Relaxed point defects in Zn8Se7S (F-43m)

Each is one defect in a periodic cell, named by the atoms that it adds and removes. Nearby atoms may have rearranged, and its site needn't be the most stable one. Unless it was free, the lattice is the bulk crystal's, which may come from another functional.

Si in place of one Se atom (S4Se27SiZn32, charge +3, atomic moments summing to 0.5 μB), relaxed in r2SCAN:
64
Lattice="0 11.2632 0 -11.2632 0 0 0 0 11.2632" pbc="T T T"
Se -2.823 2.794 0.032
Si -10.6 10.202 1.05
Zn -6.93 9.792 1.245
Zn -4.306 1.344 1.34
Zn -1.387 4.314 1.322
Zn -9.786 6.815 1.297
Zn -7.021 4.288 1.367
Zn -4.249 7.104 1.401
Zn -1.724 9.948 1.476
Zn -9.587 1.958 1.671
Se -8.844 11.053 2.428
Se -11.169 8.415 2.667
Se -5.647 2.822 2.758
Se -2.861 5.634 2.755
Se -5.669 8.471 2.83
Se -2.912 0.089 2.911
Se -0.094 2.889 2.864
Se -8.42 5.595 2.857
Zn -4.277 4.283 4.238
Zn -1.557 6.971 4.236
Zn -4.275 9.844 4.249
Zn -1.392 1.395 4.326
Zn -9.886 4.273 4.258
Zn -6.99 7.001 4.278
Zn -9.975 9.84 4.373
Zn -6.805 1.681 4.467
Se -2.849 2.847 5.628
S -5.639 5.622 5.619
Se -0.009 5.727 5.609
Se -8.446 8.476 5.616
Se -2.814 8.473 5.622
S -0.03 11.259 5.633
Se -8.525 2.786 5.651
Se -5.7 11.236 5.663
Zn -9.911 1.292 7.035
Zn -4.248 1.416 7.018
Zn -7.009 4.256 6.97
Zn -1.424 4.292 6.988
Zn -4.255 6.986 6.966
Zn -9.856 7.112 7.048
Zn -1.358 9.889 7.002
Zn -7.12 9.86 7.117
Se -5.653 2.812 8.431
Se -11.246 2.851 8.386
Se -8.471 5.614 8.373
Se -2.827 5.643 8.444
Se -5.61 8.453 8.398
Se -2.846 11.229 8.42
Se -0.02 8.477 8.495
Se -8.539 11.23 8.571
Zn -1.731 1.739 9.497
Zn -6.927 6.908 9.696
Zn -4.218 4.207 9.833
Zn -9.923 4.317 9.841
Zn -6.977 1.346 9.857
Zn -1.385 6.999 9.871
Zn -4.303 9.89 9.875
Zn -9.786 9.671 9.955
Se -8.412 2.893 11.161
Se -5.578 5.632 11.244
S -0.018 5.624 11.228
Se -8.298 8.23 11.223
Se -2.824 8.484 11.235
S -5.647 11.254 11.245

Si in place of one Se atom (S8Se55SiZn64, charge -2), relaxed in r2SCAN:
128
Lattice="-11.2632 0 11.2632 0 11.2632 11.2632 -11.2632 11.2632 0" pbc="T T T"
Se -5.631 5.632 0.007
Se -5.629 2.82 2.815
Se -8.45 5.642 2.812
Se -2.819 5.627 2.817
Se -5.643 8.45 2.815
Zn -9.896 9.894 4.214
Zn -12.634 12.632 4.22
Zn -4.264 4.261 4.263
Zn -7.003 7 4.262
Se -5.631 0.009 5.63
Se -8.45 2.817 5.636
Se -2.816 2.819 5.627
Se -11.256 5.632 5.631
S -5.635 5.632 5.633
Se -0.008 5.632 5.63
Se -14.08 8.446 5.641
Se -2.817 8.449 5.64
Se -8.45 8.452 5.622
S -11.265 11.264 5.622
Se -5.632 11.257 5.63
Se -8.445 14.081 5.638
Zn -7.003 4.26 7.003
Zn -9.844 7.039 7.037
Zn -4.263 7 7.002
Zn -7.04 9.844 7.037
Zn -12.626 9.898 6.989
Zn -9.899 12.626 6.987
Zn -15.487 12.682 7.04
Zn -12.681 15.487 7.04
Se -5.637 2.817 8.448
Se -14.079 5.639 8.447
Se -8.449 5.629 8.447
Se -2.815 5.64 8.447
Se -16.885 8.446 8.446
Se -11.269 8.449 8.448
Se -5.626 8.451 8.446
Se -14.079 11.259 8.448
Se -8.449 11.271 8.447
Se -11.257 14.079 8.447
Se -5.639 14.081 8.444
Se -8.445 16.885 8.443
Zn -7.039 7.038 9.843
Zn -9.851 9.85 9.85
Zn -15.486 15.486 9.844
Zn -9.893 4.214 9.893
Zn -12.627 6.987 9.901
Zn -15.537 9.898 9.901
Zn -4.22 9.893 9.894
Zn -18.31 12.631 9.894
Zn -6.988 12.626 9.898
Zn -12.675 12.675 9.85
Zn -9.899 15.536 9.898
Zn -12.632 18.305 9.894
S -11.264 5.621 11.263
Se -5.632 5.632 11.255
Se -14.079 8.448 11.258
Se -8.45 8.448 11.268
S -16.905 11.264 11.262
Se -11.264 11.264 11.263
S -5.625 11.264 11.264
Se -19.693 14.097 11.274
Se -14.079 14.078 11.268
Se -8.448 14.079 11.256
S -11.264 16.902 11.262
Se -14.099 19.691 11.275
Si -11.261 22.516 11.262
Zn -12.635 4.218 12.634
Zn -9.901 6.987 12.626
Zn -18.312 9.893 12.631
Zn -6.99 9.898 12.626
Zn -21.22 12.575 12.574
Zn -15.538 12.624 12.627
Zn -4.223 12.633 12.634
Zn -12.627 15.536 12.627
Zn -9.896 18.308 12.63
Zn -12.581 21.214 12.575
Zn -15.49 7.039 12.683
Zn -12.676 9.849 12.676
Zn -9.851 12.675 12.675
Zn -18.306 15.481 12.656
Zn -7.041 15.488 12.68
Zn -15.483 18.304 12.657
Se -8.448 5.64 14.078
Se -11.26 8.448 14.078
Se -5.642 8.446 14.079
Se -19.697 11.28 14.092
Se -14.08 11.269 14.078
Se -8.449 11.259 14.078
Se -22.518 14.099 14.098
Se -16.887 14.08 14.08
Se -11.27 14.078 14.078
Se -14.081 16.886 14.081
Se -11.28 19.694 14.094
Se -14.103 22.518 14.101
Zn -12.684 7.038 15.489
Zn -15.489 9.842 15.487
Zn -9.901 9.897 15.537
Zn -12.628 12.624 15.538
Zn -18.308 12.651 15.48
Zn -7.04 12.682 15.487
Zn -21.132 15.48 15.482
Zn -15.522 15.519 15.523
Zn -9.844 15.487 15.486
Zn -18.268 18.264 15.522
Zn -12.655 18.305 15.482
Zn -15.483 21.128 15.483
Se -8.447 8.446 16.884
S -11.263 11.263 16.904
Se -14.08 14.08 16.887
S -16.894 16.896 16.893
Zn -12.632 9.893 18.309
Zn -9.894 12.631 18.31
Zn -15.481 12.65 18.307
Zn -18.264 15.521 18.264
Zn -12.654 15.48 18.307
Zn -21.132 18.303 18.305
Zn -15.521 18.264 18.267
Zn -18.305 21.128 18.305
Se -14.094 11.277 19.696
Se -11.275 14.095 19.694
Se -22.513 19.689 19.69
Se -19.689 22.515 19.688
Zn -15.482 15.48 21.132
Zn -18.305 18.303 21.131
Zn -12.576 12.572 21.22
Zn -21.211 21.208 21.209
Se -14.1 14.098 22.517
Se -19.691 19.69 22.509

Si in place of one Se atom (S8Se55SiZn64, atomic moments summing to 1.1 μB), relaxed in r2SCAN:
128
Lattice="-11.2632 0 11.2632 0 11.2632 11.2632 -11.2632 11.2632 0" pbc="T T T"
Se -5.636 5.634 0.007
Se -8.439 8.415 0.032
Se -5.604 2.798 2.812
Se -0.038 2.825 2.806
Se -8.434 5.615 2.828
Se -2.821 5.642 2.82
Se -5.643 8.457 2.82
Se -8.476 11.264 2.796
Se -11.243 8.38 2.876
Zn -12.655 12.601 4.24
Zn -4.261 4.264 4.258
Zn -6.998 7 4.264
Zn -9.896 9.891 4.265
Se -8.439 2.807 5.641
Se -2.817 2.805 5.614
Se -11.261 5.63 5.634
S -5.627 5.634 5.632
Se -0.008 5.634 5.63
Se -8.438 8.455 5.626
Se -2.817 8.459 5.646
S -11.269 11.262 5.625
Se -8.458 14.076 5.63
Zn -6.999 4.266 6.995
Zn -4.261 7.003 7.001
Zn -9.852 7.054 7.032
Zn -12.633 9.893 6.995
Zn -7.031 9.853 7.045
Zn -9.899 12.623 6.997
Zn -15.485 12.672 7.039
Zn -12.676 15.47 7.037
Se -5.642 2.813 8.444
Se -11.249 2.88 8.394
Se -2.818 5.629 8.444
Se -14.092 5.655 8.442
Se -8.43 5.653 8.437
Se -16.901 8.453 8.449
Se -11.27 8.453 8.443
Se -14.083 11.256 8.446
Se -8.445 11.268 8.446
Se -11.259 14.074 8.447
Se -5.642 14.08 8.444
Se -8.453 16.885 8.446
Se -0.02 8.446 8.454
Se -5.603 8.464 8.455
Zn -7.027 7.062 9.85
Zn -9.901 4.303 9.857
Zn -12.638 7.01 9.89
Zn -15.532 9.896 9.894
Zn -9.851 9.855 9.85
Zn -4.223 9.915 9.893
Zn -18.266 12.624 9.885
Zn -6.992 12.626 9.897
Zn -12.676 12.67 9.853
Zn -15.487 15.477 9.851
Zn -9.895 15.517 9.898
Zn -12.641 18.252 9.901
Se -8.458 2.834 11.225
Si -0.056 11.278 11.236
S -11.268 5.646 11.256
Se -5.632 5.633 11.261
Se -14.085 8.456 11.257
Se -8.445 8.454 11.269
S -16.906 11.265 11.261
Se -11.264 11.264 11.264
S -5.62 11.262 11.262
Se -14.085 14.074 11.271
Se -8.445 14.073 11.259
S -11.267 16.884 11.269
Se -14.067 19.706 11.269
Zn -12.662 4.279 12.613
Zn -9.9 7.009 12.627
Zn -18.272 9.897 12.633
Zn -6.993 9.901 12.628
Zn -15.533 12.627 12.632
Zn -4.226 12.619 12.62
Zn -12.635 15.516 12.637
Zn -12.519 21.043 12.638
Zn -15.491 7.054 12.675
Zn -12.678 9.857 12.675
Zn -21.122 12.727 12.668
Zn -9.852 12.672 12.676
Zn -18.311 15.485 12.67
Zn -7.031 15.465 12.679
Zn -9.897 18.232 12.657
Zn -15.482 18.304 12.679
Se -14.036 22.486 14.029
Se -8.455 5.64 14.072
Se -5.639 8.448 14.078
Se -11.259 8.456 14.079
Se -14.083 11.274 14.082
Se -8.446 11.257 14.08
Se -16.904 14.075 14.072
Se -11.27 14.075 14.085
Se -14.093 16.875 14.082
Zn -12.677 7.057 15.487
Zn -15.487 9.857 15.487
Zn -9.9 9.901 15.529
Zn -12.633 12.63 15.533
Zn -18.316 12.664 15.479
Zn -7.034 12.674 15.479
Zn -21.122 15.485 15.479
Zn -15.538 15.511 15.528
Zn -9.852 15.474 15.494
Zn -18.267 18.263 15.526
Zn -12.704 18.269 15.512
Zn -15.473 21.122 15.466
Se -8.454 8.451 16.889
Se -16.897 11.269 16.894
S -11.268 11.264 16.903
Se -14.088 14.079 16.887
S -16.903 16.895 16.89
Se -14.09 19.714 16.9
Se -16.895 22.521 16.894
Zn -12.653 9.914 18.285
Zn -9.901 12.635 18.267
Zn -15.477 12.665 18.318
Zn -18.268 15.519 18.26
Zn -12.701 15.505 18.291
Zn -21.118 18.304 18.306
Zn -15.54 18.269 18.258
Zn -18.321 21.12 18.313
Se -14.046 11.306 19.742
Se -8.482 11.259 19.738
Zn -15.495 15.496 21.108
Zn -18.303 18.293 21.115
Zn -12.547 12.738 21.16
Zn -21.129 21.065 21.171
Se -14.091 14.104 22.511

Si in place of one Se atom (S8Se55SiZn64, charge -1, atomic moments summing to 0.6 μB), loosely relaxed in r2SCAN:
128
Lattice="-11.2632 0 11.2632 0 11.2632 11.2632 -11.2632 11.2632 0" pbc="T T T"
Se -2.867 2.869 0.01
Se -5.639 5.642 0.014
Se -8.398 8.406 0.062
Se -5.625 2.808 2.826
Se -8.44 5.621 2.838
Se -5.611 8.448 2.836
Zn -9.893 9.906 4.207
Zn -12.615 12.628 4.188
Zn -4.256 4.263 4.26
Zn -6.994 7.001 4.269
Se -2.796 2.803 5.594
S -5.622 5.634 5.629
Se -14.084 8.453 5.631
Se -8.455 8.46 5.604
S -11.263 11.268 5.606
Se -8.449 14.087 5.636
Se -8.453 2.804 5.664
Se -2.795 8.46 5.666
Zn -6.995 4.267 6.997
Zn -9.849 7.05 7.026
Zn -4.26 7 7
Zn -7.05 9.85 7.03
Zn -12.624 9.899 6.982
Zn -9.899 12.626 6.983
Zn -15.468 12.676 7.021
Zn -12.672 15.475 7.024
Se -5.621 2.816 8.43
Se -14.091 5.65 8.442
Se -8.446 5.638 8.432
Se -2.811 5.628 8.432
Se -5.635 8.449 8.433
Se -16.896 8.457 8.45
Se -11.271 8.451 8.441
Se -14.075 11.259 8.442
Se -8.45 11.274 8.443
Se -11.254 14.081 8.445
Se -5.65 14.093 8.443
Se -19.75 11.248 8.51
Se -8.453 16.9 8.454
Se -11.255 19.722 8.483
Zn -7.042 7.043 9.845
Zn -9.851 9.849 9.849
Zn -15.479 15.485 9.847
Zn -9.895 4.253 9.871
Zn -12.629 6.99 9.895
Zn -15.529 9.899 9.898
Zn -4.254 9.901 9.868
Zn -18.263 12.643 9.885
Zn -6.994 12.63 9.896
Zn -12.674 12.675 9.851
Zn -9.897 15.53 9.901
Zn -12.633 18.263 9.883
Se -8.388 2.879 11.235
Se -2.875 8.392 11.226
Si -11.29 0.068 11.268
S -11.262 5.632 11.26
Se -5.631 5.635 11.251
Se -14.077 8.45 11.256
Se -8.446 8.449 11.27
S -16.889 11.271 11.266
Se -11.263 11.265 11.264
S -5.63 11.267 11.262
Se -14.076 14.085 11.272
Se -8.447 14.08 11.259
S -11.261 16.899 11.27
Zn -21.087 12.612 12.486
Zn -12.601 21.062 12.464
Zn -12.622 4.234 12.644
Zn -9.898 6.992 12.628
Zn -6.994 9.897 12.63
Zn -15.528 12.635 12.636
Zn -4.239 12.628 12.639
Zn -12.631 15.535 12.637
Zn -15.474 7.037 12.684
Zn -18.251 9.908 12.678
Zn -12.675 9.851 12.68
Zn -9.853 12.675 12.681
Zn -18.291 15.503 12.684
Zn -7.037 15.477 12.684
Zn -15.511 18.287 12.683
Zn -9.896 18.254 12.672
Se -22.485 14.07 14.047
Se -14.036 22.486 14.014
Se -14.064 5.632 14.088
Se -8.449 5.645 14.086
Se -11.254 8.452 14.085
Se -5.645 8.45 14.087
Se -19.69 11.293 14.078
Se -14.075 11.276 14.087
Se -8.448 11.258 14.084
Se -16.887 14.088 14.085
Se -11.271 14.082 14.086
Se -14.087 16.892 14.084
Se -11.278 19.704 14.069
Zn -12.671 7.046 15.502
Zn -15.467 9.851 15.509
Zn -9.902 9.902 15.543
Zn -12.629 12.632 15.547
Zn -18.302 12.669 15.49
Zn -7.047 12.675 15.497
Zn -21.133 15.473 15.473
Zn -15.529 15.526 15.531
Zn -9.85 15.472 15.505
Zn -18.277 18.267 15.535
Zn -12.671 18.305 15.484
Zn -15.467 21.13 15.46
Se -8.455 8.458 16.905
Se -16.894 11.267 16.897
S -11.264 11.271 16.917
Se -14.085 14.088 16.893
Se -22.518 16.901 16.902
S -16.904 16.903 16.897
Se -11.268 16.899 16.893
Se -16.895 22.519 16.896
Zn -12.633 9.912 18.328
Zn -9.914 12.635 18.319
Zn -15.495 12.673 18.304
Zn -18.278 15.531 18.263
Zn -12.674 15.491 18.307
Zn -21.133 18.321 18.326
Zn -15.532 18.272 18.26
Zn -18.329 21.134 18.332
Se -14.099 11.299 19.714
Se -11.295 14.094 19.719
Zn -15.509 15.503 21.114
Zn -18.298 18.299 21.119
Zn -12.665 12.649 21.243
Zn -21.141 21.087 21.305

Si in place of one Se atom (S8Se55SiZn64, charge +1, atomic moments summing to 1.6 μB), relaxed in r2SCAN:
128
Lattice="-11.2632 0 11.2632 0 11.2632 11.2632 -11.2632 11.2632 0" pbc="T T T"
Se -2.813 2.813 0.021
Se -5.631 5.633 -0.001
Se -8.451 8.451 0.017
Se -2.815 0.02 2.814
Se -5.628 2.816 2.815
Se -0.02 2.813 2.813
Se -8.449 5.639 2.815
Se -2.817 5.627 2.817
Se -5.64 8.449 2.816
Se -11.248 8.452 2.813
Se -8.453 11.247 2.811
Zn -4.265 4.261 4.265
Zn -7.001 6.997 4.265
Zn -9.898 9.896 4.282
Zn -12.629 12.627 4.287
Se -5.632 -0.001 5.631
Se -8.448 2.817 5.636
Se -2.815 2.816 5.627
Se -11.265 5.633 5.633
S -5.633 5.632 5.632
Se -14.077 8.45 5.638
Se -2.816 8.449 5.64
Se -8.449 8.45 5.625
S -11.263 11.264 5.638
Se -5.632 11.265 5.632
Se -8.449 14.079 5.638
Zn -7 4.262 7
Zn -9.855 7.044 7.044
Zn -4.265 6.997 7.001
Zn -12.631 9.894 7.008
Zn -7.044 9.854 7.044
Zn -9.894 12.631 7.008
Zn -15.481 12.67 7.046
Zn -12.672 15.481 7.045
Se -8.45 0.019 8.45
Se -5.636 2.817 8.448
Se -14.077 5.637 8.45
Se -8.448 5.629 8.447
Se -2.815 5.639 8.449
Se -11.269 8.448 8.447
Se -5.626 8.45 8.448
Se -16.889 8.45 8.449
Se -14.08 11.259 8.448
Se -8.447 11.269 8.447
Se -11.258 14.081 8.447
Se -5.637 14.079 8.449
Se -8.449 16.89 8.449
Se -11.244 2.813 8.453
Se -0.017 8.451 8.451
Se -2.811 11.246 8.453
Zn -9.897 4.282 9.897
Zn -12.632 7.006 9.896
Zn -7.045 7.044 9.855
Zn -15.519 9.894 9.896
Zn -9.853 9.852 9.854
Zn -4.282 9.897 9.898
Zn -18.242 12.628 9.897
Zn -7.008 12.631 9.895
Zn -12.673 12.672 9.854
Zn -15.481 15.481 9.856
Zn -9.895 15.517 9.895
Zn -12.628 18.242 9.898
Se -8.452 2.813 11.243
Se -2.813 8.451 11.246
S -11.264 5.637 11.263
Se -5.633 5.633 11.265
Se -14.08 8.448 11.259
Se -8.448 8.448 11.269
S -16.891 11.264 11.264
Se -11.263 11.264 11.263
S -5.638 11.264 11.263
Se -14.08 14.08 11.268
Se -8.447 14.081 11.258
S -11.264 16.89 11.264
Si -11.262 22.515 11.265
Zn -12.629 4.283 12.63
Zn -9.895 7.006 12.632
Zn -18.246 9.896 12.63
Zn -7.007 9.894 12.632
Zn -15.519 12.63 12.632
Zn -4.286 12.627 12.63
Zn -12.632 15.518 12.632
Zn -9.898 18.243 12.629
Zn -15.483 7.044 12.674
Zn -12.673 9.852 12.674
Zn -21.072 12.718 12.719
Zn -9.854 12.672 12.673
Zn -18.301 15.486 12.686
Zn -7.045 15.481 12.672
Zn -15.488 18.299 12.685
Zn -12.717 21.074 12.716
Se -8.45 5.638 14.076
Se -11.259 8.448 14.08
Se -5.638 8.45 14.077
Se -14.08 11.269 14.08
Se -8.448 11.259 14.08
Se -16.89 14.078 14.077
Se -11.269 14.08 14.08
Se -14.078 16.89 14.078
Zn -12.673 7.044 15.483
Zn -15.484 9.853 15.484
Zn -9.896 9.894 15.52
Zn -12.632 12.63 15.52
Zn -18.3 12.681 15.49
Zn -7.046 12.67 15.482
Zn -21.104 15.486 15.49
Zn -15.527 15.525 15.528
Zn -9.855 15.481 15.482
Zn -18.262 18.26 15.528
Zn -12.684 18.298 15.49
Zn -15.488 21.1 15.489
Se -11.263 5.633 16.894
Se -8.45 8.451 16.889
S -11.264 11.264 16.891
Se -14.077 14.078 16.89
S -16.894 16.897 16.894
Zn -12.629 9.896 18.246
Zn -9.897 12.628 18.243
Zn -15.489 12.681 18.301
Zn -18.261 15.526 18.262
Zn -12.684 15.486 18.302
Zn -21.104 18.298 18.301
Zn -15.527 18.26 18.263
Zn -18.301 21.1 18.302
Zn -12.721 12.719 21.072
Zn -15.489 15.486 21.105
Zn -18.3 18.298 21.105
Zn -21.075 21.074 21.076

Ge in place of one S atom (GeS3Se28Zn32, charge -2), relaxed in r2SCAN:
64
Lattice="0 11.2632 0 -11.2632 0 0 0 0 11.2632" pbc="T T T"
Se -2.811 2.807 0.006
Se -2.816 8.446 0
Se -8.457 8.453 0.005
Se -0.003 11.261 0.002
Zn -6.986 9.909 1.35
Zn -9.847 1.415 1.408
Zn -4.266 1.352 1.351
Zn -7.042 4.222 1.418
Zn -1.356 4.276 1.351
Zn -9.91 6.996 1.352
Zn -4.222 7.04 1.436
Zn -1.413 9.85 1.411
Se -5.618 2.77 2.767
Se -0.01 2.807 2.806
Se -8.491 5.645 2.768
Se -2.782 5.601 2.778
Se -0.003 8.446 2.813
Se -5.659 8.483 2.777
Se -8.455 11.253 2.807
Se -2.816 11.261 2.813
Zn -7.041 1.429 4.214
Zn -9.834 4.221 4.212
Zn -1.441 7.04 4.219
Zn -4.222 9.823 4.22
Zn -1.354 1.352 4.262
Zn -4.295 4.28 4.294
Zn -6.976 6.968 4.294
Zn -9.91 9.908 4.262
S -11.262 0.001 5.63
Se -8.48 2.784 5.64
Se -2.768 2.77 5.615
Ge -5.62 5.639 5.618
Se -0.001 5.632 5.627
Se -8.491 8.492 5.615
Se -5.631 11.261 5.628
Se -2.781 8.483 5.657
Zn -9.897 1.365 6.977
Zn -4.216 1.429 7.038
Zn -1.42 4.221 7.04
Zn -6.958 4.306 6.958
Zn -9.836 7.048 7.038
Zn -4.296 6.968 6.974
Zn -7.043 9.842 7.04
Zn -1.354 9.91 6.983
Se -8.454 0.012 8.451
Se -11.251 2.807 8.451
Se -5.641 2.781 8.478
Se -8.481 5.621 8.477
Se -2.77 5.646 8.488
Se -5.618 8.492 8.489
Se -0.009 8.454 8.453
Se -2.81 11.255 8.453
Zn -1.409 1.414 9.847
Zn -4.215 4.221 9.829
Zn -7.041 7.047 9.831
Zn -9.849 9.855 9.846
Zn -6.98 1.365 9.894
Zn -9.899 4.28 9.895
Zn -1.354 6.997 9.908
Zn -4.265 9.908 9.907
Se -8.453 2.809 11.248
S -5.633 0 11.258
S -11.262 5.628 11.259
Se -5.63 5.631 11.26

Ge in place of one S atom (GeS3Se28Zn32, charge +4), relaxed in r2SCAN:
64
Lattice="0 11.2632 0 -11.2632 0 0 0 0 11.2632" pbc="T T T"
Se -8.478 2.783 0.01
Se -2.857 2.79 0.02
S -0.014 5.614 0.011
Se -8.471 8.406 0.023
S -5.648 11.249 0.012
Se -0.015 11.248 0.011
Zn -1.212 4.073 1.209
Zn -4.234 7.028 1.223
Zn -7.189 10.054 1.208
Zn -4.292 1.329 1.36
Zn -9.876 1.388 1.421
Zn -7.068 4.192 1.364
Zn -9.936 6.971 1.361
Zn -1.408 9.857 1.407
Se -2.808 0.017 2.803
Se -5.699 2.756 2.787
Se -8.506 5.562 2.785
Se -11.247 8.457 2.803
Se -0.025 2.79 2.855
Se -2.858 5.684 2.855
Se -5.576 8.401 2.859
Se -8.473 11.239 2.855
Zn -3.879 3.729 3.876
Zn -7.533 7.382 3.877
Zn -9.89 4.203 4.25
Zn -1.227 7.028 4.232
Zn -4.233 10.037 4.232
Zn -1.364 1.327 4.289
Zn -7.06 1.374 4.252
Zn -9.936 9.9 4.29
Ge -4.52 6.74 4.521
Se -8.504 2.761 5.624
Se -2.855 8.408 5.579
S -0.016 11.248 5.647
Se -5.67 0 5.666
Se -2.791 2.754 5.698
Se -11.262 5.592 5.667
Se -8.506 8.474 5.697
Zn -9.925 1.337 7.033
Zn -4.256 1.371 7.058
Zn -1.368 4.192 7.065
Zn -9.89 7.009 7.057
Zn -7.07 9.896 7.066
Zn -1.215 10.049 7.189
Zn -7.418 3.845 7.413
Zn -3.881 7.382 7.53
Se -5.627 2.762 8.498
Se -0.013 2.785 8.475
Se -8.502 5.636 8.499
Se -2.789 5.563 8.501
Se -0.026 8.403 8.471
Se -5.7 8.473 8.501
Se -2.858 11.238 8.471
Se -8.478 11.25 8.478
Zn -7.032 1.339 9.922
Zn -1.423 1.388 9.871
Zn -9.924 4.227 9.922
Zn -4.254 4.202 9.885
Zn -7.059 7.009 9.887
Zn -1.365 6.969 9.933
Zn -9.875 9.837 9.871
Zn -4.293 9.898 9.932
Se -2.805 8.459 11.245
Se -5.67 5.592 11.259

Ge in place of one S atom (GeS3Se28Zn32, charge +3, atomic moments summing to 0.5 μB), relaxed in r2SCAN:
64
Lattice="0 11.2632 0 -11.2632 0 0 0 0 11.2632" pbc="T T T"
S -5.639 0.064 0.001
Se -8.451 2.813 0.005
Se -2.84 2.851 0.012
Se -5.631 5.632 0.01
Se -8.412 8.424 0.01
Se -0.004 11.258 0.02
Zn -10.024 7.159 1.248
Zn -4.115 1.25 1.262
Zn -7.042 4.223 1.328
Zn -1.308 4.26 1.315
Zn -4.202 7.062 1.329
Zn -7.004 9.956 1.318
Zn -9.859 1.406 1.408
Zn -1.404 9.862 1.423
Se -2.714 5.712 2.714
Se -5.55 8.55 2.717
Se -0.031 2.803 2.795
Se -8.464 11.232 2.793
Se -2.805 0.02 2.854
Se -11.246 8.458 2.851
Se -5.73 2.903 3.005
Se -8.346 5.531 3.018
Zn -3.74 4.004 3.918
Zn -7.268 7.533 3.917
Zn -1.364 7.041 4.249
Zn -7.135 1.281 4.302
Zn -1.326 1.358 4.286
Zn -9.98 4.131 4.303
Zn -9.908 9.937 4.285
Zn -4.221 9.901 4.251
Ge -6.368 4.887 4.614
Se -2.804 8.458 5.611
Se -8.648 2.615 5.658
Se -2.771 2.793 5.681
Se -0.01 5.634 5.662
Se -8.474 8.497 5.685
S -0.04 11.223 5.651
Se -5.629 11.255 5.662
Zn -1.373 9.89 7.027
Zn -10.027 1.236 7.13
Zn -4.225 1.389 7.06
Zn -7.275 3.985 7.064
Zn -1.366 4.227 7.077
Zn -9.876 7.039 7.06
Zn -7.035 9.9 7.079
Zn -3.873 7.392 7.422
Se -5.645 2.829 8.408
Se -8.433 5.617 8.404
Se -2.817 0 8.459
Se -0.018 2.809 8.502
Se -2.778 5.607 8.513
Se 0 8.446 8.46
Se -5.657 8.488 8.516
Se -8.454 11.248 8.503
Zn -4.267 4.222 9.849
Zn -7.042 6.993 9.848
Zn -7.011 1.407 9.873
Zn -1.425 1.4 9.887
Zn -9.856 4.252 9.869
Zn -1.319 7.01 9.928
Zn -9.862 9.84 9.886
Zn -4.254 9.948 9.93
Se -2.79 8.474 11.244
S -11.2 5.625 11.26

Ge in place of one S atom (GeS7Se56Zn64, atomic moments summing to 1.2 μB), loosely relaxed in r2SCAN:
128
Lattice="-11.2632 0 11.2632 0 11.2632 11.2632 -11.2632 11.2632 0" pbc="T T T"
Se -2.798 2.81 0.024
Se -5.63 5.632 0.004
Se -8.451 8.448 0.01
Se -11.257 11.261 0.003
Se -2.805 0.014 2.82
Se -5.628 2.817 2.817
Se -8.451 5.636 2.814
Se -2.815 5.627 2.818
Se -11.262 8.447 2.819
Se -5.641 8.446 2.817
Se -8.449 11.259 2.82
Zn -4.264 4.264 4.263
Zn -7.003 6.997 4.264
Zn -9.896 9.893 4.263
Zn -12.626 12.645 4.264
Se -5.634 0.003 5.629
Se -8.451 2.817 5.635
Se -2.816 2.82 5.627
S -5.635 5.632 5.631
Se -8.45 8.448 5.627
Se -2.815 8.443 5.636
S -11.266 11.266 5.629
Se -5.629 11.259 5.63
Se -8.436 14.085 5.656
Zn -7.005 4.264 6.999
Zn -9.855 7.043 7.044
Zn -4.265 6.998 6.998
Zn -12.633 9.902 6.997
Zn -7.041 9.852 7.042
Zn -9.898 12.634 6.997
Zn -15.489 12.676 7.038
Zn -12.669 15.489 7.036
Se -8.448 0.006 8.446
Se -5.642 2.818 8.445
Se -8.45 5.629 8.447
Se -2.815 5.636 8.444
Se -11.282 8.45 8.441
Se -5.627 8.447 8.446
Se -14.086 11.259 8.444
Se -8.456 11.271 8.442
Se -11.261 14.08 8.447
Se -8.441 16.876 8.45
Se -11.252 2.812 8.452
Se -14.051 5.617 8.483
Se -16.914 8.464 8.46
Se -2.797 11.238 8.454
Se -5.6 14.001 8.524
Zn -9.864 9.854 9.842
Zn -12.677 12.671 9.85
Zn -15.487 15.485 9.848
Zn -9.894 4.264 9.896
Zn -12.621 7.003 9.91
Zn -7.046 7.046 9.854
Zn -15.531 9.903 9.9
Zn -4.259 9.887 9.894
Zn -18.268 12.635 9.892
Zn -7.022 12.602 9.921
Zn -9.9 15.526 9.894
Zn -12.625 18.261 9.882
Se -8.448 2.817 11.257
S -11.271 5.629 11.258
Se -5.632 5.633 11.259
Se -14.087 8.451 11.253
Se -8.462 8.458 11.255
S -16.905 11.264 11.263
Se -11.271 11.265 11.259
S -5.62 11.269 11.257
Se -14.083 14.08 11.266
Se -8.457 14.082 11.256
S -11.266 16.897 11.263
Se -14.066 19.707 11.25
Zn -12.622 4.265 12.644
Zn -9.916 7.007 12.612
Zn -18.267 9.891 12.637
Zn -7.026 9.933 12.592
Zn -15.53 12.625 12.622
Zn -4.261 12.632 12.636
Zn -12.632 15.525 12.622
Zn -9.898 18.263 12.634
Zn -15.483 7.041 12.677
Zn -12.684 9.853 12.671
Zn -21.115 12.677 12.676
Zn -9.866 12.679 12.67
Zn -18.325 15.508 12.673
Zn -7.043 15.481 12.673
Zn -15.493 18.32 12.663
Zn -12.672 21.118 12.672
Se -8.479 5.666 14.041
Se -5.637 8.526 13.997
Se -11.269 8.457 14.071
Se -14.087 11.272 14.076
Se -8.461 11.27 14.071
Se -22.516 14.088 14.091
Se -16.908 14.07 14.063
Se -11.28 14.084 14.077
Se -14.08 16.899 14.068
Zn -18.247 18.342 15.428
Zn -12.666 7.041 15.484
Zn -15.483 9.846 15.483
Zn -9.912 9.91 15.518
Zn -12.622 12.616 15.522
Zn -18.312 12.673 15.495
Zn -7.047 12.671 15.48
Zn -15.447 15.429 15.475
Zn -21.085 15.5 15.482
Zn -9.855 15.481 15.482
Zn -12.679 18.304 15.488
Zn -15.495 21.126 15.464
Se -8.471 8.475 16.856
S -11.27 11.267 16.898
Se -14.053 14.047 16.91
Se -22.519 16.897 16.894
Ge -16.981 16.93 16.857
Se -11.266 16.896 16.894
Se -14.087 19.719 16.892
Zn -12.623 9.877 18.26
Zn -15.47 12.64 18.317
Zn -9.895 12.631 18.262
Zn -12.659 15.481 18.307
Zn -21.085 18.307 18.288
Zn -18.329 21.115 18.281
Zn -18.196 15.435 18.37
Zn -15.447 18.313 18.377
Se -22.516 19.699 19.703
Zn -12.668 12.67 21.119
Zn -15.473 15.471 21.144
Zn -18.315 18.295 21.123
Zn -21.115 21.114 21.112
